Relaxed point defects in HgIn4Se3 (Pmn21)

Each is one defect in a periodic cell, named by the atoms that it adds and removes. Nearby atoms may have rearranged, and its site needn't be the most stable one. Unless it was free, the lattice is the bulk crystal's, which may come from another functional.

One Se vacancy (Hg6In24Se17, charge +2), relaxed in r2SCAN+rVV10:
47
Lattice="0 8.0859 -6.993 9.1193 0 -6.993 -9.1193 -8.0859 -6.993" pbc="T T T"
In 0.194 1.249 -18.094
Se 2.439 3.004 -17.243
Se -0.106 -1.58 -17.078
In -4.778 -1.03 -14.618
In -2.082 -5.11 -14.518
In -2.351 2.474 -14.461
In 2.318 2.722 -14.541
In 0.017 -1.539 -14.281
Hg -0.078 -6.932 -13.967
Hg 0.102 1.273 -13.924
Se 4.692 1.705 -13.795
Se 6.844 5.411 -13.764
Se -2.398 -2.645 -13.596
Se -4.884 1.897 -13.635
In 2.393 -2.639 -11.61
In 0.184 1.014 -11.113
In 4.579 1.529 -11.073
In 6.703 5.413 -10.988
In -4.612 -6.636 -10.896
In -6.882 -2.691 -10.851
In -4.615 1.44 -10.946
In 2.244 5.396 -10.922
In -2.395 -2.75 -10.762
Hg 4.744 -1.168 -10.704
Hg 4.467 6.848 -10.454
Hg -4.634 -1.221 -10.353
Se 6.897 2.783 -10.257
Se -2.23 -5.419 -10.202
Se 0.146 -1.794 -10.228
Se -2.207 2.56 -10.234
Se 2.395 2.796 -10.168
Se -6.911 -5.258 -9.953
In 4.509 -1.195 -7.809
In 0.021 -1.591 -7.51
In -1.967 2.776 -7.456
In 0.075 6.555 -7.52
In 2.375 2.561 -7.42
In -7.126 -4.528 -7.271
In -4.86 -1.286 -7.263
Hg 0.119 1.067 -6.97
Se -2.25 -2.974 -6.818
Se 2.273 -2.834 -6.67
Se 4.826 1.63 -6.684
Se 2.207 5.187 -6.622
In -2.428 -3.029 -4.068
In 0.096 1.199 -4.139
Se -0.172 -1.737 -3.22

One Se vacancy (Hg6In24Se17, charge +1, atomic moments summing to 0.5 μB), relaxed in r2SCAN+rVV10:
47
Lattice="0 8.0859 -6.993 9.1193 0 -6.993 -9.1193 -8.0859 -6.993" pbc="T T T"
In 0.211 1.226 -18.118
Se 2.472 3.031 -17.279
Se -0.109 -1.627 -17.032
In -4.771 -1.063 -14.594
In 2.291 2.753 -14.581
In -2.255 2.477 -14.486
In -2.106 -5.249 -14.426
In 0.033 -1.59 -14.252
Hg 0.078 -6.894 -13.998
Hg 0.148 1.213 -13.939
Se 4.668 1.803 -13.77
Se 6.819 5.443 -13.728
Se -2.401 -2.683 -13.617
Se -4.718 1.814 -13.579
In 2.311 -2.702 -11.845
In 0.215 1.047 -11.122
In 4.582 1.525 -11.051
In -4.607 -6.623 -10.89
Hg 4.58 -1.205 -10.875
In -4.557 1.438 -10.857
In 2.255 5.43 -10.946
In 6.68 5.379 -10.926
In -6.867 -2.676 -10.822
In -2.396 -2.723 -10.797
Hg 4.475 6.877 -10.425
Se 0.163 -1.79 -10.29
Se -2.225 -5.406 -10.229
Hg -4.628 -1.224 -10.249
Se -2.166 2.622 -10.212
Se 6.901 2.748 -10.229
Se 2.401 2.833 -10.158
Se -6.852 -5.232 -9.936
In 4.513 -1.182 -7.925
In 0.005 -1.577 -7.564
In 0.027 6.609 -7.517
In 2.272 2.594 -7.405
In -1.996 2.822 -7.429
In -7.087 -4.815 -7.157
In -4.889 -1.193 -7.199
Hg 0.039 1.064 -6.968
Se -2.233 -2.976 -6.847
Se 2.257 -2.801 -6.705
Se 4.693 1.62 -6.665
Se 2.158 5.211 -6.587
In -2.457 -2.967 -4.082
In 0.14 1.233 -4.139
Se -0.172 -1.714 -3.228

One Hg vacancy (Hg5In24Se18, charge -2), relaxed in r2SCAN+rVV10:
47
Lattice="0 8.0859 -6.993 9.1193 0 -6.993 -9.1193 -8.0859 -6.993" pbc="T T T"
In 0.077 1.228 -18.789
Se -0.089 -1.664 -17.189
Se 2.401 2.87 -17.225
In -4.586 -1.243 -14.576
In -0.068 -1.538 -14.453
In 2.245 2.704 -14.488
In -2.14 2.664 -14.403
In -1.652 -5.633 -14.243
Hg 0.083 1.123 -13.98
Se 2.015 -3.114 -13.799
Se -2.299 -2.889 -13.72
Se 4.693 1.82 -13.715
Se 6.793 5.483 -13.674
Se -4.558 1.618 -13.643
In 2.286 -2.689 -11.157
In 0.176 1.226 -11.133
In -4.545 -6.658 -10.953
In -2.502 -2.793 -10.956
In 4.667 1.514 -11.007
In -6.832 -2.737 -10.866
In -4.508 1.483 -10.946
In 6.696 5.252 -10.893
In 2.275 5.57 -10.927
Hg 4.386 -1.131 -10.517
Hg -4.635 -1.18 -10.412
Hg 4.585 6.872 -10.38
Se -0.077 -1.754 -10.251
Se -6.826 -5.36 -10.152
Se -2.27 -5.373 -10.2
Se -2.221 2.823 -10.243
Se 2.471 2.938 -10.197
Se 7 2.656 -10.132
In 4.484 -1.138 -7.697
In -4.795 -1.223 -7.55
In -0.081 -1.422 -7.549
In -7.364 -5.923 -7.365
In 2.347 2.702 -7.445
In -2.017 2.907 -7.448
In 0.018 7.156 -7.222
Hg 0.099 1.235 -7.043
Se -2.313 -2.772 -6.732
Se 2.139 -2.772 -6.697
Se 4.747 1.654 -6.673
Se 2.214 5.293 -6.617
In 0.09 1.156 -4.261
In -2.473 -2.635 -3.912
Se -0.096 -1.535 -3.049

One In vacancy (Hg6In23Se18, charge -1), relaxed in r2SCAN+rVV10:
47
Lattice="0 8.0859 -6.993 9.1193 0 -6.993 -9.1193 -8.0859 -6.993" pbc="T T T"
Se -0.082 -1.679 -17.278
Se 2.392 2.837 -17.338
In -0.054 -1.489 -14.6
In -4.695 -1.163 -14.635
In 2.243 2.625 -14.635
In -2.028 2.766 -14.575
In -2.098 -5.346 -14.31
Hg 0.069 1.135 -14.015
Hg 0.068 -6.946 -13.911
Se 2.172 -2.834 -13.729
Se -2.35 -2.726 -13.744
Se -4.392 1.708 -13.674
Se 4.637 1.703 -13.698
Se 6.716 5.306 -13.643
In 0.13 1.163 -11.194
In 2.303 -2.673 -10.992
In 4.626 1.518 -10.984
In -4.479 1.554 -10.954
In 2.29 5.505 -10.963
In -4.525 -6.58 -10.896
In -2.531 -2.764 -10.932
In -6.812 -2.671 -10.88
In 6.674 5.294 -10.829
Hg -4.622 -1.097 -10.513
Hg 4.43 -1.114 -10.488
Hg 4.539 6.93 -10.466
Se -2.252 -5.329 -10.315
Se -0.096 -1.723 -10.199
Se 6.934 2.691 -10.162
Se -2.168 2.78 -10.195
Se 2.398 2.886 -10.226
Se -6.785 -5.287 -10.115
In -4.617 -1.173 -7.697
In 4.414 -1.17 -7.669
In -0.055 -1.513 -7.502
In 2.229 2.622 -7.499
In -2.069 2.73 -7.402
In -6.827 -5.462 -7.33
In -0.08 6.557 -7.268
Hg 0.061 1.11 -6.98
Se 2.143 -2.881 -6.715
Se -2.312 -2.763 -6.691
Se 4.606 1.673 -6.634
Se 2.164 5.181 -6.641
In 0.122 1.16 -4.183
In -2.485 -2.693 -3.876
Se -0.086 -1.612 -3.052

One interstitial Se atom (Hg6In24Se19, charge -2), loosely relaxed in r2SCAN+rVV10:
49
Lattice="0 8.0859 -6.993 9.1193 0 -6.993 -9.1193 -8.0859 -6.993" pbc="T T T"
In 0.279 1.181 -18.195
Se -0.122 -1.652 -17.176
Se 2.44 2.897 -17.172
In -4.739 -1.171 -14.894
In -1.832 -5.129 -14.409
In 0.034 -1.576 -14.421
In 2.474 2.379 -14.435
In -2.021 2.89 -14.417
Hg 0.052 -7.045 -13.996
Hg 0.047 1.112 -14.048
Se 6.63 5.306 -13.85
Se -4.36 1.628 -13.799
Se 2.031 -3.258 -13.683
Se -2.378 -2.602 -13.707
Se 4.98 1.787 -13.63
Se 1.792 4.916 -13.642
Se 2.708 -0.205 -12.256
In -6.838 -2.539 -11.131
In 0.202 1.207 -11.137
In -4.529 1.459 -11.058
In -4.33 -6.545 -11.01
In 6.634 5.325 -11.023
In 2.189 5.368 -11.003
In -2.571 -2.689 -10.887
In 2.322 -2.563 -10.948
In 4.807 1.259 -10.873
Hg 4.412 6.934 -10.813
Se -6.597 -5.166 -10.365
Hg -4.722 -1.109 -10.251
Se -2.347 2.84 -10.347
Se -2.042 -5.298 -10.238
Se 2.574 2.837 -10.17
Se 7.105 2.816 -10.19
Se -0.118 -1.708 -10.145
Hg 4.427 -1.22 -9.552
In -6.818 -5.732 -7.713
In -1.876 2.807 -7.627
In -0.251 6.539 -7.568
In -5.134 -1.099 -7.488
In 2.439 2.628 -7.488
In -0.209 -1.508 -7.42
Hg 0.246 1.134 -7.051
Se -2.621 -2.625 -6.794
In 3.91 -0.994 -6.793
Se 2.018 5.225 -6.838
Se 4.879 2.005 -6.681
In 0.222 1.2 -4.224
In -2.743 -2.616 -3.989
Se -0.2 -1.709 -3.284

One interstitial Hg atom (Hg7In24Se18, charge +2), relaxed in r2SCAN+rVV10:
49
Lattice="0 8.0859 -6.993 9.1193 0 -6.993 -9.1193 -8.0859 -6.993" pbc="T T T"
Se -0.037 -2.058 -17.368
In 0.281 1.278 -17.4
Se 2.636 3.112 -17.284
In -0.228 -1.46 -14.76
In 2.323 2.724 -14.602
In -4.988 -0.89 -14.492
In -2.147 -5.366 -14.287
Hg 0.05 1.216 -14.332
Se -2.506 -2.726 -13.97
Se 2.051 -2.634 -13.838
Hg 0.04 -6.89 -13.664
Se 4.641 1.653 -13.745
Se -4.354 2.072 -13.721
Se 6.594 5.264 -13.653
Hg -6.911 -0.017 -12.27
In 0.232 1.181 -11.491
In -2.574 -2.574 -11.194
In 2.2 -2.41 -11.128
In -4.31 1.656 -11.064
In -6.754 -3.024 -11.024
In 4.578 1.402 -10.99
In 6.66 5.034 -10.849
In 2.311 5.459 -10.82
In -4.249 -6.688 -10.738
Hg -4.822 -1.052 -10.601
Hg 4.508 -1.23 -10.46
Se -2.122 -5.061 -10.285
Se -0.206 -1.512 -10.287
Se -1.986 2.768 -10.32
Hg 4.67 6.79 -10.302
Se 2.366 2.819 -10.243
Se -6.639 -5.485 -10.009
Se 6.936 2.493 -10.017
In -4.686 -1.052 -7.795
In 4.36 -1.206 -7.66
In -1.956 -5.013 -7.476
In 0.032 -1.405 -7.535
In 2.316 2.455 -7.54
In -2.063 2.744 -7.516
In -6.873 -5.269 -7.292
In -0.208 6.543 -7.199
Hg 0.031 1.189 -6.856
Se -2.368 -2.478 -6.751
Se 2.027 4.997 -6.711
Se 2.151 -2.864 -6.603
Se 4.68 1.557 -6.497
In 0.123 1.115 -4.088
In -2.391 -2.681 -3.933
Se -0.052 -1.579 -2.978

One interstitial Hg atom (Hg7In24Se18, charge +1, atomic moments summing to 0.6 μB), relaxed in r2SCAN+rVV10:
49
Lattice="0 8.0859 -6.993 9.1193 0 -6.993 -9.1193 -8.0859 -6.993" pbc="T T T"
In 0.203 1.258 -17.353
Se -0.035 -2.047 -17.33
Se 2.602 3.102 -17.264
In -0.195 -1.476 -14.712
In 2.325 2.728 -14.571
In -5.06 -0.9 -14.467
In -2.129 -5.356 -14.278
Hg 0.073 1.202 -14.309
Se -2.5 -2.717 -13.954
Se 2.075 -2.695 -13.837
Se 4.677 1.682 -13.761
Hg 0.049 -6.89 -13.724
Se -4.341 2.02 -13.663
Se 6.62 5.295 -13.62
Hg -6.958 0.016 -12.174
In 0.248 1.21 -11.467
In -2.573 -2.522 -11.19
In 2.227 -2.438 -11.134
In -6.732 -2.997 -10.998
In 4.58 1.425 -11.017
In -4.307 1.662 -10.979
In 2.308 5.515 -10.858
In -4.282 -6.69 -10.788
In 6.655 5.055 -10.805
Hg -4.801 -1.034 -10.556
Hg 4.51 -1.205 -10.487
Se -2.201 -5.041 -10.32
Se -0.168 -1.528 -10.296
Se -1.968 2.805 -10.281
Se 2.389 2.861 -10.265
Hg 4.661 6.808 -10.283
Se -6.659 -5.495 -10.069
Se 6.939 2.497 -10.035
In -4.705 -1.064 -7.752
In 4.41 -1.209 -7.695
In 0.006 -1.421 -7.55
In 2.299 2.444 -7.551
In -1.976 -5.089 -7.524
In -2.03 2.783 -7.482
In -6.846 -5.339 -7.339
In -0.175 6.558 -7.24
Hg 0.027 1.162 -6.878
Se -2.351 -2.551 -6.781
Se 2.022 4.991 -6.695
Se 2.172 -2.823 -6.634
Se 4.68 1.541 -6.54
In 0.11 1.095 -4.113
In -2.421 -2.696 -3.981
Se -0.089 -1.595 -3.033

One interstitial In atom (Hg6In25Se18, charge +3), loosely relaxed in r2SCAN+rVV10:
49
Lattice="0 8.0859 -6.993 9.1193 0 -6.993 -9.1193 -8.0859 -6.993" pbc="T T T"
In 0.115 1.023 -18.084
Se -0.03 -1.648 -16.977
Se 2.435 2.366 -16.873
In -4.75 -1.197 -14.576
In -2.086 -5.382 -14.415
In -2.139 2.64 -14.357
In -0.245 -1.57 -14.248
In 2.231 2.716 -14.126
Hg 0.084 -6.9 -13.856
Se 4.734 1.824 -13.69
Se 6.74 5.602 -13.712
Se 2.089 -2.964 -13.597
Se -2.52 -2.834 -13.607
Se -4.523 1.678 -13.598
Hg -0.018 1.141 -13.529
In 1.847 -0.302 -11.946
In 2.248 5.639 -11.091
In -4.566 -6.686 -10.992
In -6.824 -2.629 -11.032
In 4.763 1.561 -11.038
In 2.503 -3.311 -10.887
In -4.294 1.358 -10.891
In 6.7 5.359 -10.862
In -2.387 -3.027 -10.781
Hg 4.221 -1.138 -10.603
Hg -4.484 -1.323 -10.536
Se 0.133 -2.163 -10.353
In -0.018 1.557 -10.367
Hg 4.518 6.873 -10.375
Se -6.806 -5.251 -10.336
Se 7.055 2.688 -10.264
Se 2.567 3.026 -10.343
Se -2.367 3.172 -10.243
Se -2.161 -5.61 -10.069
In -0.043 -1.454 -7.754
In 4.472 -1.098 -7.814
In -4.728 -1.104 -7.702
In -6.867 -5.468 -7.633
In 2.272 2.641 -7.645
In -0.008 6.689 -7.612
In -2.101 3.067 -7.465
Hg -0.08 1.245 -7.362
Se -2.305 -2.789 -7.014
Se 2.192 -2.693 -6.813
Se 4.593 1.584 -6.754
Se 2.066 5.179 -6.756
In 0.124 1.233 -4.537
In -2.555 -2.443 -4.316
Se -0.189 -1.477 -3.368

One interstitial In atom (Hg6In25Se18, charge +1), relaxed in r2SCAN+rVV10:
49
Lattice="0 8.0859 -6.993 9.1193 0 -6.993 -9.1193 -8.0859 -6.993" pbc="T T T"
In 0.316 1.023 -18.211
Se 2.561 2.812 -17.214
Se -0.144 -1.701 -17.044
In 4.666 4.556 -15.277
In -4.641 -1.124 -15.028
In 2.278 2.006 -14.554
In -1.946 -5.203 -14.371
In -0.07 -1.574 -14.311
Hg 0.086 -6.956 -14.043
Hg -0.216 1.069 -13.864
Se 1.783 4.709 -13.877
Se -4.386 1.657 -13.824
Se -2.47 -2.661 -13.748
Se 2.198 -2.899 -13.636
Se 7.092 5.014 -13.649
Se 4.841 1.652 -13.495
In 2.213 5.388 -11.316
In -4.445 -6.543 -11.177
In 0.097 1.368 -11.088
In -4.354 1.462 -11.107
In -2.625 -2.803 -10.958
In -6.921 -2.611 -10.994
In 2.231 -2.65 -10.917
In 6.608 5.296 -10.927
Hg 4.389 6.949 -10.942
In 4.815 1.467 -10.761
Hg -4.732 -1.13 -10.542
Se -2.12 -5.4 -10.357
Se -6.647 -5.205 -10.278
Se -0.209 -1.665 -10.317
Se 7.135 2.729 -10.183
Se 2.509 2.909 -10.249
Hg 4.373 -1.132 -10.071
Se -2.236 2.83 -10.094
In -4.817 -1.039 -7.718
In -2.091 -5.244 -7.619
In -0.174 -1.678 -7.634
In 2.281 2.95 -7.574
In -0.113 6.598 -7.595
In -6.816 -5.476 -7.541
In 3.32 -0.571 -7.298
In -1.669 2.375 -7.292
Hg 0.674 0.83 -7.023
Se -2.525 -2.703 -6.846
Se 4.676 2.03 -6.83
Se 2.181 5.435 -6.757
In 0.254 1.158 -4.234
In -2.559 -2.636 -4.028
Se -0.09 -1.71 -3.309

One interstitial In atom (Hg6In25Se18, charge +2, atomic moments summing to 0.6 μB), relaxed in r2SCAN+rVV10:
49
Lattice="0 8.0859 -6.993 9.1193 0 -6.993 -9.1193 -8.0859 -6.993" pbc="T T T"
In 0.087 1.02 -18.12
Se -0.043 -1.655 -17.027
Se 2.388 2.376 -16.932
In -4.694 -1.186 -14.619
In -2.064 -5.35 -14.401
In -0.177 -1.563 -14.278
In -2.115 2.647 -14.346
In 2.242 2.672 -14.171
Hg 0.072 -6.92 -13.888
Se 6.757 5.514 -13.744
Se 2.146 -2.943 -13.61
Se -2.47 -2.808 -13.599
Hg 0.001 1.126 -13.589
Se -4.522 1.668 -13.641
Se 4.73 1.791 -13.625
In 1.823 -0.196 -11.816
In 2.274 5.569 -11.079
In -4.584 -6.691 -11.011
In -6.817 -2.613 -11.034
In 2.549 -3.27 -10.893
In -4.381 1.337 -10.94
In 4.773 1.595 -10.938
In 6.702 5.357 -10.921
In -2.386 -3.026 -10.776
Hg 4.255 -1.098 -10.561
Hg -4.478 -1.332 -10.498
Hg 4.524 6.862 -10.41
Se -6.807 -5.244 -10.343
Se 0.139 -2.172 -10.337
In -0.183 1.551 -10.337
Se 2.487 2.977 -10.313
Se -2.526 3.192 -10.274
Se 7.089 2.743 -10.233
Se -2.187 -5.615 -10.083
In 4.471 -1.106 -7.774
In -0.007 -1.467 -7.748
In -4.724 -1.107 -7.673
In -6.891 -5.468 -7.614
In 2.259 2.657 -7.584
In -0.03 6.676 -7.615
In -2.137 2.981 -7.532
Hg -0.059 1.225 -7.352
Se -2.282 -2.779 -6.995
Se 2.217 -2.73 -6.808
Se 4.621 1.619 -6.76
Se 2.108 5.233 -6.764
In 0.132 1.242 -4.521
In -2.543 -2.379 -4.308
Se -0.135 -1.513 -3.365

Se in place of one Hg atom (Hg5In24Se19, charge +4), relaxed in r2SCAN+rVV10:
48
Lattice="0 8.0859 -6.993 9.1193 0 -6.993 -9.1193 -8.0859 -6.993" pbc="T T T"
In 0.081 1.216 -17.897
Se 2.22 2.723 -17.281
Se -0.101 -1.372 -17.196
In -4.579 -1.29 -14.671
In -2.164 -5.442 -14.571
In -0.058 -1.478 -14.378
In 2.237 2.658 -14.417
In -2.085 2.723 -14.257
Se 2.093 -3.01 -13.842
Hg 0.093 1.138 -13.812
Se 0.059 -6.918 -13.694
Se -2.187 -2.981 -13.702
Se -4.621 1.553 -13.686
Se 4.729 1.922 -13.708
Se 6.83 5.585 -13.691
In 2.305 -2.726 -11.129
In -4.483 -6.69 -10.978
In 0.023 1.237 -11.011
In 4.578 1.505 -11.027
In 2.202 5.362 -11.011
In -2.304 -2.898 -10.936
In -4.598 1.357 -10.941
In 6.626 5.387 -10.875
In -6.801 -2.578 -10.725
Hg 4.461 -1.163 -10.605
Hg 4.35 6.851 -10.476
Hg -4.411 -1.306 -10.427
Se -0.012 -1.702 -10.276
Se -2.092 -5.505 -10.199
Se -6.844 -5.35 -10.196
Se -2.333 2.749 -10.236
Se 7.02 2.67 -10.206
Se 2.352 2.853 -10.163
In 4.403 -1.102 -7.785
In -6.829 -5.486 -7.578
In -0.004 -1.493 -7.583
In -4.553 -1.006 -7.562
In -1.992 2.956 -7.492
In -0.005 6.546 -7.492
In 2.195 2.783 -7.398
Hg -0.001 1.144 -7.066
Se -2.265 -2.719 -6.753
Se 2.174 -2.819 -6.726
Se 4.695 1.694 -6.705
Se 2.165 5.459 -6.551
In 0.118 1.151 -4.286
In -2.487 -2.733 -3.965
Se -0.082 -1.557 -3.11

Se in place of one Hg atom (Hg5In24Se19, charge +2), relaxed in r2SCAN+rVV10:
48
Lattice="0 8.0859 -6.993 9.1193 0 -6.993 -9.1193 -8.0859 -6.993" pbc="T T T"
Se 2.501 3.08 -17.276
Se -0.228 -1.932 -17.24
In 0.28 1.071 -17.145
In -4.709 -1.326 -14.658
In -2.101 -5.505 -14.522
In -0.226 -1.605 -14.546
In 2.287 2.838 -14.532
In -2.034 2.688 -14.344
Hg 0.244 1.053 -14.079
Se 1.902 -3.166 -13.931
Se 4.76 2.111 -13.762
Se -2.342 -3.019 -13.685
Se 6.773 5.614 -13.748
Se 0.044 -6.948 -13.616
Se -4.596 1.474 -13.577
In 2.221 -2.585 -11.31
In 0.218 1.226 -11.238
In 4.61 1.605 -11.081
In -4.264 -6.702 -10.957
In 2.239 5.528 -10.973
In -2.547 -2.741 -10.87
Hg 4.401 -1.066 -10.928
In 6.536 5.12 -10.915
In -4.522 1.519 -10.798
In -6.847 -2.789 -10.558
Hg 4.498 6.867 -10.461
Se -0.087 -1.656 -10.333
Se -2.16 2.814 -10.349
Se -2.158 -5.294 -10.192
Hg -4.679 -1.139 -10.206
Se 7.085 2.502 -10.172
Se 2.434 2.961 -10.182
Se -6.726 -5.539 -10.141
In 4.4 -1.1 -8.04
In -0.026 -1.431 -7.65
In -1.953 3.038 -7.597
In -6.87 -5.676 -7.497
In 2.235 2.749 -7.425
In -0.017 6.627 -7.391
In -4.755 -0.946 -7.191
Hg -0.036 1.198 -7.05
Se -2.261 -2.723 -6.838
Se 2.178 -2.692 -6.732
Se 4.73 1.595 -6.711
Se 2.135 5.423 -6.451
In 0.208 1.035 -4.283
In -2.528 -2.688 -4.057
Se -0.131 -1.567 -3.036

Se in place of one In atom (Hg6In23Se19, charge +1), loosely relaxed in r2SCAN+rVV10:
48
Lattice="0 8.0859 -6.993 9.1193 0 -6.993 -9.1193 -8.0859 -6.993" pbc="T T T"
In -0.053 1.066 -18.133
Se -0.144 -1.75 -17.178
Se 2.183 2.608 -16.925
In -4.536 -1.043 -15.017
In 0.277 -1.333 -14.49
Se 2.587 2.899 -14.517
In -1.857 -5.081 -14.366
Hg 0.237 1.378 -14.078
Hg 0.12 -6.949 -13.958
Se -2.171 -2.421 -13.864
Se -4.282 1.638 -13.762
Se 6.817 5.116 -13.792
Se 2.266 -2.884 -13.41
Se 4.79 1.258 -13.382
In -4.591 -6.503 -11.18
In 0.088 1.218 -11.24
In 2.199 5.441 -11.184
In -6.91 -2.657 -11.136
In -2.576 -2.628 -11.131
In -4.486 1.299 -10.99
In 6.597 5.264 -11.007
Hg 4.45 6.959 -10.888
In 4.7 1.351 -10.661
In 2.209 -2.712 -10.565
Se -2.314 -5.283 -10.371
Hg -4.788 -1.301 -10.277
Se 2.432 2.85 -10.35
Se -6.75 -5.211 -10.206
Se -0.241 -1.566 -10.207
Se 6.986 2.734 -10.153
Se -2.198 2.533 -10.067
Hg 4.512 -1.3 -10.015
In -2.003 -5.234 -7.642
In 2.307 2.815 -7.634
In -0.482 -1.418 -7.501
In -4.755 -1.253 -7.536
In -0.136 6.576 -7.529
In -6.747 -5.467 -7.438
In -2.027 2.444 -7.248
In 4.333 -1.021 -7.03
Hg 0.376 1.069 -6.967
Se 1.729 -2.823 -6.922
Se 2.194 5.368 -6.866
Se 4.74 2.09 -6.827
Se -2.583 -2.793 -6.583
In 0.128 1.162 -4.163
In -2.538 -2.942 -3.727
Se -0.146 -1.744 -3.235

Hg in place of one Se atom (Hg7In24Se17, charge +2), relaxed in r2SCAN+rVV10:
48
Lattice="0 8.0859 -6.993 9.1193 0 -6.993 -9.1193 -8.0859 -6.993" pbc="T T T"
In -0.028 1.143 -18.102
Se -0.033 -1.7 -17.055
Se 2.241 2.683 -17.001
In -4.667 -1.222 -14.636
In -2.046 -5.44 -14.453
In -0.059 -1.629 -14.305
In -2.064 2.588 -14.17
In 2.128 2.627 -14.207
Hg 0.087 -7.001 -13.886
Se 4.637 1.735 -13.753
Se -2.41 -2.854 -13.682
Se 6.768 5.344 -13.726
Se 2.209 -3.002 -13.634
Se -4.552 1.566 -13.607
Hg 0.075 0.955 -13.462
In 2.239 5.845 -11.17
In 4.655 1.575 -11.08
In -6.818 -2.755 -10.978
In -4.471 -6.624 -10.881
In 2.398 -2.886 -10.896
In -2.428 -2.802 -10.879
In -4.545 1.464 -10.882
In 6.758 5.229 -10.94
Hg 0.017 -1.319 -10.669
Hg 4.383 -1.026 -10.454
In 0.446 1.563 -10.48
Hg 4.668 6.865 -10.453
Hg -4.64 -1.201 -10.437
Se -6.823 -5.364 -10.295
Se 7.05 2.614 -10.332
Se -2.235 2.851 -10.304
Se 2.69 3.246 -10.27
Se -2.176 -5.346 -10.022
In -0.296 -1.419 -7.62
In -4.78 -1.191 -7.613
In 4.391 -1.207 -7.649
In 2.445 2.666 -7.598
In -6.891 -5.539 -7.544
In -2.159 2.811 -7.533
In -0.052 6.577 -7.514
Hg 0.105 1.341 -7.353
Se -2.455 -2.797 -6.779
Se 1.949 -2.778 -6.831
Se 2.169 5.184 -6.726
Se 4.664 1.593 -6.641
In 0.126 1.11 -4.501
In -2.61 -2.68 -4.032
Se -0.213 -1.53 -3.279

Hg in place of one Se atom (Hg7In24Se17, charge -2), relaxed in r2SCAN+rVV10:
48
Lattice="0 8.0859 -6.993 9.1193 0 -6.993 -9.1193 -8.0859 -6.993" pbc="T T T"
In 0.059 0.941 -18.252
Se 2.293 2.891 -17.496
Se -0.153 -1.811 -16.916
In -4.642 -1.189 -14.756
In 2.081 2.399 -14.773
In -1.518 2.575 -14.359
In -1.911 -5.193 -14.298
Hg 0.465 -6.717 -14.101
Hg 0.453 0.232 -14.066
In 0.015 -2.512 -13.914
Se -4.065 1.418 -13.676
Se 4.719 2.1 -13.686
Se 6.791 5.437 -13.729
Hg 2.948 -2.887 -13.412
Se -2.738 -2.692 -13.412
In 0.044 1.328 -11.351
In 2.226 5.488 -11.24
In -4.392 -6.671 -11.121
In -4.498 1.415 -10.964
In 4.576 1.583 -11.036
In -6.879 -2.61 -10.939
In 6.65 5.33 -10.91
In 2.078 -2.465 -10.657
In -2.772 -2.822 -10.574
Hg 4.437 6.878 -10.57
Hg 4.436 -1.082 -10.51
Se -6.6 -5.27 -10.32
Se -2.115 -5.455 -10.204
Se -2.265 2.816 -10.208
Se 2.381 2.961 -10.238
Se -0.356 -1.508 -10.12
Se 6.892 2.723 -10.137
Hg -4.866 -1.099 -9.903
In -6.317 -5.372 -7.565
In 4.255 -1.199 -7.565
In -0.094 6.77 -7.552
In 2.383 2.772 -7.485
In -0.191 -1.461 -7.411
In -1.855 2.876 -7.428
In -4.563 -0.697 -7.135
Hg 0.272 1.161 -6.97
Se 1.913 -3.059 -6.935
Se -2.401 -2.846 -6.822
Se 4.789 1.769 -6.819
Se 2.154 5.346 -6.702
In 0.099 1.214 -4.151
In -2.592 -2.736 -4.087
Se -0.175 -1.675 -3.333

Hg in place of one Se atom (Hg7In24Se17, charge +1, atomic moments summing to 0.5 μB), relaxed in r2SCAN+rVV10:
48
Lattice="0 8.0859 -6.993 9.1193 0 -6.993 -9.1193 -8.0859 -6.993" pbc="T T T"
In 0.005 1.113 -18.191
Se -0.032 -1.679 -17.084
Se 2.231 2.662 -17.096
In -4.68 -1.219 -14.639
In -2.029 -5.388 -14.508
In -0.025 -1.546 -14.322
In 2.074 2.507 -14.288
In -1.95 2.53 -14.161
Hg 0.089 -6.972 -13.972
Se 4.633 1.685 -13.756
Se 6.764 5.348 -13.762
Se 2.221 -3.004 -13.668
Se -2.383 -2.824 -13.71
Se -4.512 1.564 -13.671
Hg 0.121 0.909 -13.149
In 2.246 5.77 -11.17
In 4.574 1.579 -11.073
In -6.803 -2.712 -10.996
In -4.576 1.424 -10.953
In 6.722 5.28 -10.959
In -4.375 -6.6 -10.851
In 2.303 -2.874 -10.922
In -2.344 -2.798 -10.908
Hg -4.579 -1.236 -10.464
Hg 4.306 -1.03 -10.471
Hg 0.005 -1.257 -10.389
In 0.291 1.606 -10.378
Se 6.954 2.659 -10.354
Hg 4.616 6.892 -10.444
Se -6.733 -5.321 -10.332
Se -2.35 2.875 -10.287
Se 2.605 3.215 -10.205
Se -2.059 -5.341 -10.042
In 4.376 -1.187 -7.659
In -6.855 -5.541 -7.599
In -4.733 -1.236 -7.644
In -0.078 6.603 -7.61
In 2.464 2.656 -7.498
In -2.178 2.794 -7.532
Hg 0.105 1.341 -7.371
In -0.231 -1.406 -7.339
Se 2.007 -2.867 -6.827
Se -2.438 -2.849 -6.788
Se 2.141 5.216 -6.742
Se 4.738 1.608 -6.623
In 0.109 1.166 -4.47
In -2.676 -2.665 -4.057
Se -0.235 -1.585 -3.379
